Relaxed structures from a DFT study of dicobalt hexacarbonyl tert-butylacetylene adsorbed on bare Cu(111)

They can include metastable forms and reference structures, such as a clean host or a free molecule. Learned potentials proposed many of the starting structures, and made any amorphous part.

A slab (C12Co2Cu108H10O6), relaxed in r2SCAN+rVV10 with the first 54 atoms held:
138
Lattice="13.0813 0 0 -6.5407 11.3288 0 0 0 30" pbc="T T F"
Cu 2.907 0 5
Cu 7.267 0 5
Cu 11.628 0 5
Cu 0.727 1.259 5
Cu 5.087 1.259 5
Cu 9.448 1.259 5
Cu -1.454 2.518 5
Cu 2.907 2.518 5
Cu 7.267 2.518 5
Cu 0.727 3.776 5
Cu 5.087 3.776 5
Cu 9.448 3.776 5
Cu -1.454 5.035 5
Cu 2.907 5.035 5
Cu 7.267 5.035 5
Cu -3.634 6.294 5
Cu 0.727 6.294 5
Cu 5.087 6.294 5
Cu -1.454 7.553 5
Cu 2.907 7.553 5
Cu 7.267 7.553 5
Cu -3.634 8.811 5
Cu 0.727 8.811 5
Cu 5.087 8.811 5
Cu -5.814 10.07 5
Cu -1.454 10.07 5
Cu 2.907 10.07 5
Cu 1.454 0 7.056
Cu 5.814 0 7.056
Cu 10.174 0 7.056
Cu -0.727 1.259 7.056
Cu 3.634 1.259 7.056
Cu 7.994 1.259 7.056
Cu 1.454 2.518 7.056
Cu 5.814 2.518 7.056
Cu 10.174 2.518 7.056
Cu -0.727 3.776 7.056
Cu 3.634 3.776 7.056
Cu 7.994 3.776 7.056
Cu -2.907 5.035 7.056
Cu 1.454 5.035 7.056
Cu 5.814 5.035 7.056
Cu -0.727 6.294 7.056
Cu 3.634 6.294 7.056
Cu 7.994 6.294 7.056
Cu -2.907 7.553 7.056
Cu 1.454 7.553 7.056
Cu 5.814 7.553 7.056
Cu -5.087 8.811 7.056
Cu -0.727 8.811 7.056
Cu 3.634 8.811 7.056
Cu -2.907 10.07 7.056
Cu 1.454 10.07 7.056
Cu 5.814 10.07 7.056
Cu 6.528 1.248 9.093
Cu 2.162 1.253 9.081
Cu 10.896 1.256 9.088
Cu -0.008 2.529 9.107
Cu 4.347 2.516 9.078
Cu 8.718 2.503 9.089
Cu -2.175 3.797 9.135
Cu 2.143 3.766 9.097
Cu 6.538 3.768 9.09
Cu 4.347 5.024 9.089
Cu 8.721 5.021 9.093
Cu -0.017 5.054 9.141
Cu 2.168 6.297 9.127
Cu 6.542 6.281 9.084
Cu 0.008 7.536 9.149
Cu 4.348 7.539 9.112
Cu 8.723 7.53 9.089
Cu -2.183 8.778 9.09
Cu 2.17 8.783 9.133
Cu 6.534 8.794 9.089
Cu -0.007 10.044 9.107
Cu 4.335 10.044 9.101
Cu -4.369 10.058 9.089
Cu -2.197 11.324 9.079
Cu 2.169 11.293 9.108
Cu 6.524 11.314 9.085
Cu -2.165 6.259 9.156
Cu 7.242 0.031 11.112
Cu 0.709 1.226 11.096
Cu 9.436 1.239 11.112
Cu 5.056 1.258 11.113
Cu 2.905 2.475 11.104
Cu 7.251 2.508 11.124
Cu 11.586 2.491 11.111
Cu 5.089 3.741 11.121
Cu 9.399 3.747 11.13
Cu 2.93 4.963 11.098
Cu 7.259 5.009 11.134
Cu 5.123 6.247 11.101
Cu 9.41 6.259 11.133
Cu 7.257 7.529 11.127
Cu -3.693 8.793 11.096
Cu 5.119 8.811 11.128
Cu -1.524 10.09 11.066
Cu 7.254 10.057 11.128
Cu -3.669 11.318 11.114
Cu 5.065 11.305 11.113
Cu 0.713 3.758 11.176
Cu -1.487 7.525 11.166
Cu 2.998 7.524 11.225
Cu 0.706 8.843 11.206
Cu 2.917 10.043 11.19
Cu 0.812 6.313 11.262
Cu -1.529 4.957 11.472
C 0.825 5.041 12.822
C -0.382 4.391 13.045
H -0.247 1.592 13.06
C -1.486 8.123 13.061
C 0.9 9.797 13.095
C 3.16 7.003 13.228
Co 1.852 8.271 13.347
Co -0.519 6.613 13.356
H 10.612 2.557 13.488
H 1.66 4.935 13.516
O 0.434 10.792 13.509
O -2.017 9.049 13.556
H 1.221 2.288 13.802
O 3.899 6.267 13.75
C 0.152 2.111 13.949
C -0.616 3.413 14.222
C 10.987 3.067 14.386
H 10.366 3.949 14.542
C -1.702 6.347 14.604
C 0.77 7.285 14.619
C 2.775 9.1 14.573
H 0.026 1.421 14.787
H 10.845 2.392 15.232
O -2.53 6.316 15.393
O 3.379 9.655 15.366
C -0.043 3.951 15.546
H 1.014 4.204 15.452
O 0.891 7.145 15.773
H -0.565 4.827 15.919
H -0.131 3.172 16.306

A slab (C12Co2Cu108H10O6), relaxed in r2SCAN+rVV10 with the first 54 atoms held:
138
Lattice="13.0813 0 0 -6.5407 11.3288 0 0 0 30" pbc="T T F"
Cu 2.907 0 5
Cu 7.267 0 5
Cu 11.628 0 5
Cu 0.727 1.259 5
Cu 5.087 1.259 5
Cu 9.448 1.259 5
Cu -1.454 2.518 5
Cu 2.907 2.518 5
Cu 7.267 2.518 5
Cu 0.727 3.776 5
Cu 5.087 3.776 5
Cu 9.448 3.776 5
Cu -1.454 5.035 5
Cu 2.907 5.035 5
Cu 7.267 5.035 5
Cu -3.634 6.294 5
Cu 0.727 6.294 5
Cu 5.087 6.294 5
Cu -1.454 7.553 5
Cu 2.907 7.553 5
Cu 7.267 7.553 5
Cu -3.634 8.811 5
Cu 0.727 8.811 5
Cu 5.087 8.811 5
Cu -5.814 10.07 5
Cu -1.454 10.07 5
Cu 2.907 10.07 5
Cu 1.454 0 7.056
Cu 5.814 0 7.056
Cu 10.174 0 7.056
Cu -0.727 1.259 7.056
Cu 3.634 1.259 7.056
Cu 7.994 1.259 7.056
Cu 1.454 2.518 7.056
Cu 5.814 2.518 7.056
Cu 10.174 2.518 7.056
Cu -0.727 3.776 7.056
Cu 3.634 3.776 7.056
Cu 7.994 3.776 7.056
Cu -2.907 5.035 7.056
Cu 1.454 5.035 7.056
Cu 5.814 5.035 7.056
Cu -0.727 6.294 7.056
Cu 3.634 6.294 7.056
Cu 7.994 6.294 7.056
Cu -2.907 7.553 7.056
Cu 1.454 7.553 7.056
Cu 5.814 7.553 7.056
Cu -5.087 8.811 7.056
Cu -0.727 8.811 7.056
Cu 3.634 8.811 7.056
Cu -2.907 10.07 7.056
Cu 1.454 10.07 7.056
Cu 5.814 10.07 7.056
Cu 10.895 1.243 9.08
Cu 2.183 1.257 9.109
Cu 6.533 1.251 9.083
Cu 0.011 2.537 9.118
Cu 4.332 2.508 9.111
Cu 8.715 2.503 9.089
Cu -2.182 3.779 9.106
Cu 6.522 3.762 9.102
Cu 4.343 5.02 9.113
Cu 8.718 5.023 9.09
Cu -2.171 6.27 9.112
Cu 2.167 6.263 9.133
Cu 6.533 6.279 9.097
Cu -0.003 7.526 9.109
Cu 4.359 7.535 9.091
Cu 8.718 7.541 9.083
Cu -2.181 8.785 9.106
Cu 2.167 8.803 9.081
Cu 6.536 8.796 9.088
Cu -4.371 10.055 9.09
Cu -0.014 10.064 9.084
Cu 4.351 10.056 9.089
Cu -2.191 11.317 9.091
Cu 2.169 11.318 9.088
Cu 6.53 11.315 9.08
Cu 2.161 3.761 9.174
Cu 0.004 5.014 9.179
Cu 0.698 1.207 11.078
Cu 5.115 1.214 11.107
Cu 9.435 1.239 11.124
Cu 7.259 2.494 11.13
Cu 11.596 2.469 11.077
Cu 5.102 3.732 11.143
Cu 9.401 3.747 11.111
Cu 7.254 5.017 11.122
Cu 5.12 6.316 11.13
Cu 9.401 6.298 11.106
Cu 2.919 7.598 11.077
Cu 7.266 7.553 11.128
Cu -3.645 8.79 11.13
Cu 5.092 8.826 11.121
Cu 0.715 8.857 11.099
Cu -1.458 10.046 11.128
Cu 2.909 10.081 11.123
Cu 7.256 10.05 11.124
Cu -3.636 11.27 11.113
Cu 0.727 11.324 11.129
Cu 5.075 11.313 11.131
Cu 2.928 2.437 11.238
Cu -1.525 5.022 11.22
Cu 2.949 5.033 11.198
Cu 0.726 6.359 11.209
Cu -1.478 7.544 11.164
Cu 0.735 3.793 11.338
C 3.55 5.311 13.096
C 2.836 1.907 13.24
C -1.921 4.675 13.228
C 1.042 6.741 13.18
H 0.046 2.597 13.296
C 0.595 3.546 13.341
Co 2.694 3.719 13.413
Co -0.282 5.462 13.35
O 4.297 6.133 13.49
O 2.908 0.848 13.727
O 10.205 4.213 13.715
O 1.688 7.557 13.708
C 0.919 4.164 14.477
C -0.946 6.538 14.551
C 3.789 3.621 14.757
O -1.386 7.258 15.324
H -1.288 3.047 15.64
O 4.566 3.57 15.595
H 0.859 1.715 15.666
C 0.711 3.874 15.951
H -1.302 4.749 16.115
H 2.372 2.445 16.206
C 1.291 2.492 16.299
C -0.794 3.799 16.258
H 2.432 5.016 16.643
H 0.927 5.937 16.599
C 1.357 4.957 16.816
H 1.042 2.261 17.337
H -0.919 3.513 17.304
H 1.192 4.739 17.873

The free adsorbate (C12Co2H10O6), relaxed in r2SCAN+rVV10:
30
C12Co2H10O6
C -0.332 -3.394 -0.676
C -0.778 -2.21 0.194
C -2.289 -1.991 0.04
C -0.441 -2.487 1.665
C -0.052 -0.996 -0.262
C 0.784 -0.425 -1.044
Co 1.306 2.955 -0.556
C 1.019 4.433 0.407
O 0.896 5.417 0.972
C 1.165 3.472 -2.245
O 1.089 3.842 -3.322
C 3.052 2.684 -0.729
O 4.177 2.532 -0.849
Co 0.085 0.86 0.134
C -0.539 2.349 -0.759
O -1.534 2.673 -1.272
C -1.063 0.998 1.471
O -1.813 1.04 2.334
C 1.438 1.76 0.987
O 2.103 1.598 1.931
H -0.853 -4.301 -0.364
H 0.741 -3.562 -0.58
H -0.56 -3.209 -1.727
H -2.548 -1.775 -0.997
H -2.82 -2.894 0.349
H -2.632 -1.163 0.66
H 0.631 -2.635 1.8
H -0.759 -1.662 2.303
H -0.957 -3.392 1.991
H 1.481 -0.519 -1.859

A slab (C12Co2Cu108H10O6), relaxed in rev-vdW-DF2 with the first 54 atoms held:
138
Lattice="13.2553 0 0 -6.6277 11.4794 0 0 0 30.399" pbc="T T F"
Cu 2.946 0 5.066
Cu 7.364 0 5.066
Cu 11.783 0 5.066
Cu 0.737 1.276 5.066
Cu 5.155 1.276 5.066
Cu 9.574 1.276 5.066
Cu -1.473 2.551 5.066
Cu 2.946 2.551 5.066
Cu 7.364 2.551 5.066
Cu 0.737 3.826 5.066
Cu 5.155 3.826 5.066
Cu 9.574 3.826 5.066
Cu -1.473 5.102 5.066
Cu 2.946 5.102 5.066
Cu 7.364 5.102 5.066
Cu -3.682 6.378 5.066
Cu 0.737 6.378 5.066
Cu 5.155 6.378 5.066
Cu -1.473 7.654 5.066
Cu 2.946 7.654 5.066
Cu 7.364 7.654 5.066
Cu -3.682 8.928 5.066
Cu 0.737 8.928 5.066
Cu 5.155 8.928 5.066
Cu -5.891 10.204 5.066
Cu -1.473 10.204 5.066
Cu 2.946 10.204 5.066
Cu 1.473 0 7.15
Cu 5.891 0 7.15
Cu 10.309 0 7.15
Cu -0.737 1.276 7.15
Cu 3.682 1.276 7.15
Cu 8.1 1.276 7.15
Cu 1.473 2.551 7.15
Cu 5.891 2.551 7.15
Cu 10.309 2.551 7.15
Cu -0.737 3.826 7.15
Cu 3.682 3.826 7.15
Cu 8.1 3.826 7.15
Cu -2.946 5.102 7.15
Cu 1.473 5.102 7.15
Cu 5.891 5.102 7.15
Cu -0.737 6.378 7.15
Cu 3.682 6.378 7.15
Cu 8.1 6.378 7.15
Cu -2.946 7.654 7.15
Cu 1.473 7.654 7.15
Cu 5.891 7.654 7.15
Cu -5.155 8.928 7.15
Cu -0.737 8.928 7.15
Cu 3.682 8.928 7.15
Cu -2.946 10.204 7.15
Cu 1.473 10.204 7.15
Cu 5.891 10.204 7.15
Cu 2.192 1.265 9.198
Cu 6.611 1.266 9.202
Cu 11.039 1.267 9.205
Cu 4.404 2.547 9.197
Cu 8.832 2.531 9.207
Cu -0.01 2.563 9.225
Cu 2.167 3.813 9.215
Cu 6.624 3.815 9.21
Cu 4.403 5.088 9.203
Cu 8.836 5.083 9.212
Cu 6.628 6.361 9.202
Cu 4.394 7.635 9.238
Cu 8.839 7.624 9.209
Cu -2.208 8.882 9.214
Cu 6.62 8.905 9.207
Cu -4.428 10.187 9.206
Cu -0.004 10.171 9.215
Cu 4.394 10.171 9.217
Cu 2.202 11.441 9.215
Cu -2.228 11.474 9.191
Cu 6.609 11.459 9.2
Cu -2.204 3.847 9.258
Cu -0.019 5.12 9.269
Cu -2.19 6.338 9.283
Cu 2.187 6.381 9.26
Cu 0.006 7.631 9.29
Cu 2.195 8.895 9.26
Cu 7.348 0.028 11.227
Cu 0.719 1.237 11.229
Cu 2.97 5.027 11.233
Cu 5.183 6.328 11.243
Cu -3.736 8.905 11.24
Cu -1.535 10.221 11.193
Cu 9.556 1.245 11.265
Cu 5.128 1.266 11.262
Cu 2.944 2.504 11.25
Cu 7.341 2.532 11.277
Cu 11.737 2.507 11.252
Cu 0.721 3.808 11.325
Cu 5.153 3.788 11.272
Cu 9.515 3.783 11.276
Cu 7.351 5.07 11.285
Cu 9.538 6.327 11.281
Cu -1.504 7.606 11.341
Cu 7.354 7.622 11.277
Cu 5.182 8.919 11.276
Cu 2.954 10.18 11.323
Cu 7.351 10.183 11.275
Cu 5.135 11.447 11.26
Cu -3.713 11.461 11.262
Cu 3.018 7.629 11.405
Cu 0.705 8.979 11.366
Cu 0.809 6.39 11.455
Cu -1.564 4.978 11.673
C 0.812 5.081 13.002
H -0.061 1.607 13.223
C -0.378 4.404 13.245
C -1.641 8.07 13.293
C 3.109 7.075 13.436
C 0.704 9.794 13.359
Co 1.754 8.306 13.545
H 10.891 2.438 13.648
Co -0.59 6.594 13.563
H 1.672 4.985 13.679
O -2.254 8.94 13.803
O 0.169 10.732 13.819
H 1.362 2.389 13.998
O 3.868 6.353 13.963
C 0.297 2.141 14.13
C -0.559 3.391 14.41
C 11.239 2.949 14.565
H 10.558 3.789 14.75
C -1.782 6.261 14.804
C 0.676 7.315 14.838
C 2.684 9.178 14.754
H 0.205 1.427 14.963
H 11.141 2.236 15.399
O 3.293 9.761 15.536
O -2.629 6.184 15.582
C -0.022 3.949 15.748
H 1.026 4.272 15.659
O 0.785 7.211 16.005
H -0.602 4.791 16.137
H -0.06 3.15 16.503

A slab (C12Co2Cu108H10O6), relaxed in vdW-DF2 with the first 54 atoms held:
138
Lattice="13.7917 0 0 -6.8958 11.9439 0 0 0 31.629" pbc="T T F"
Cu 3.065 0 5.271
Cu 7.662 0 5.271
Cu 12.259 0 5.271
Cu 0.766 1.327 5.271
Cu 5.363 1.327 5.271
Cu 9.961 1.327 5.271
Cu -1.533 2.655 5.271
Cu 3.065 2.655 5.271
Cu 7.662 2.655 5.271
Cu 0.767 3.981 5.271
Cu 5.363 3.981 5.271
Cu 9.961 3.981 5.271
Cu -1.533 5.308 5.271
Cu 3.065 5.308 5.271
Cu 7.662 5.308 5.271
Cu -3.831 6.636 5.271
Cu 0.766 6.636 5.271
Cu 5.363 6.636 5.271
Cu -1.533 7.963 5.271
Cu 3.065 7.963 5.271
Cu 7.662 7.963 5.271
Cu -3.831 9.289 5.271
Cu 0.767 9.289 5.271
Cu 5.363 9.289 5.271
Cu -6.13 10.617 5.271
Cu -1.533 10.617 5.271
Cu 3.065 10.617 5.271
Cu 1.533 0 7.439
Cu 6.13 0 7.439
Cu 10.726 0 7.439
Cu -0.766 1.327 7.439
Cu 3.831 1.327 7.439
Cu 8.428 1.327 7.439
Cu 1.533 2.655 7.439
Cu 6.13 2.655 7.439
Cu 10.726 2.655 7.439
Cu -0.766 3.981 7.439
Cu 3.831 3.981 7.439
Cu 8.428 3.981 7.439
Cu -3.065 5.308 7.439
Cu 1.533 5.308 7.439
Cu 6.13 5.308 7.439
Cu -0.767 6.636 7.439
Cu 3.831 6.636 7.439
Cu 8.428 6.636 7.439
Cu -3.065 7.963 7.439
Cu 1.533 7.963 7.439
Cu 6.13 7.963 7.439
Cu -5.363 9.289 7.439
Cu -0.767 9.289 7.439
Cu 3.831 9.289 7.439
Cu -3.065 10.617 7.439
Cu 1.533 10.617 7.439
Cu 6.13 10.617 7.439
Cu 2.277 1.306 9.561
Cu 6.87 1.309 9.559
Cu 11.484 1.314 9.574
Cu 4.577 2.643 9.565
Cu 9.185 2.622 9.572
Cu -0.025 2.676 9.61
Cu -2.295 4.005 9.628
Cu 2.241 3.958 9.583
Cu 6.893 3.96 9.578
Cu -0.018 5.319 9.634
Cu 4.583 5.288 9.552
Cu 9.198 5.277 9.579
Cu 6.898 6.611 9.566
Cu 4.549 7.935 9.621
Cu 9.199 7.912 9.581
Cu -2.292 9.212 9.601
Cu 2.278 9.246 9.632
Cu 6.886 9.252 9.575
Cu -4.609 10.589 9.568
Cu 0.002 10.551 9.589
Cu 4.574 10.575 9.586
Cu -2.322 11.925 9.55
Cu 2.294 11.896 9.576
Cu 6.873 11.913 9.565
Cu -2.271 6.601 9.656
Cu 2.252 6.642 9.672
Cu -0.003 7.912 9.732
Cu 3.121 5.212 11.642
Cu -1.59 10.631 11.622
Cu 7.638 0.011 11.651
Cu 0.739 1.284 11.67
Cu 5.323 1.3 11.722
Cu 9.927 1.277 11.729
Cu 3.054 2.59 11.705
Cu 7.616 2.609 11.733
Cu 12.182 2.604 11.708
Cu 5.358 3.924 11.733
Cu 9.862 3.906 11.736
Cu 7.637 5.26 11.746
Cu 5.391 6.577 11.685
Cu 7.652 7.911 11.737
Cu -3.903 9.246 11.675
Cu 5.392 9.266 11.733
Cu 7.643 10.586 11.735
Cu -3.872 11.908 11.72
Cu 5.344 11.906 11.722
Cu 0.734 3.972 11.792
Cu 9.948 6.525 11.751
Cu 3.083 10.599 11.781
Cu -1.572 7.865 11.883
Cu 3.111 7.955 11.906
Cu 0.777 9.295 11.853
Cu 0.799 6.59 12.017
Cu -1.865 4.988 12.692
C 0.739 5.287 13.617
H 0.088 1.815 13.958
C -0.38 4.588 14.004
C -1.7 8.389 13.959
C 3.177 7.431 14.125
H 1.659 5.213 14.199
C 0.772 10.224 14.189
Co -0.674 6.898 14.3
Co 1.917 8.783 14.278
O -2.337 9.29 14.367
O 3.906 6.619 14.543
O 0.141 11.137 14.532
H 11.53 2.539 14.601
H 1.502 2.624 14.663
C 0.463 2.337 14.844
C -0.422 3.569 15.195
C 11.931 3.067 15.471
C 0.714 7.662 15.537
C 2.934 9.62 15.522
C -1.827 6.535 15.627
H 0.443 1.625 15.672
H 11.25 3.884 15.712
H 11.933 2.372 16.314
H 1.197 4.553 16.33
O 3.597 10.185 16.274
O -2.634 6.416 16.443
C 0.185 4.179 16.496
O 0.858 7.556 16.697
H -0.414 4.99 16.902
H 0.239 3.398 17.258
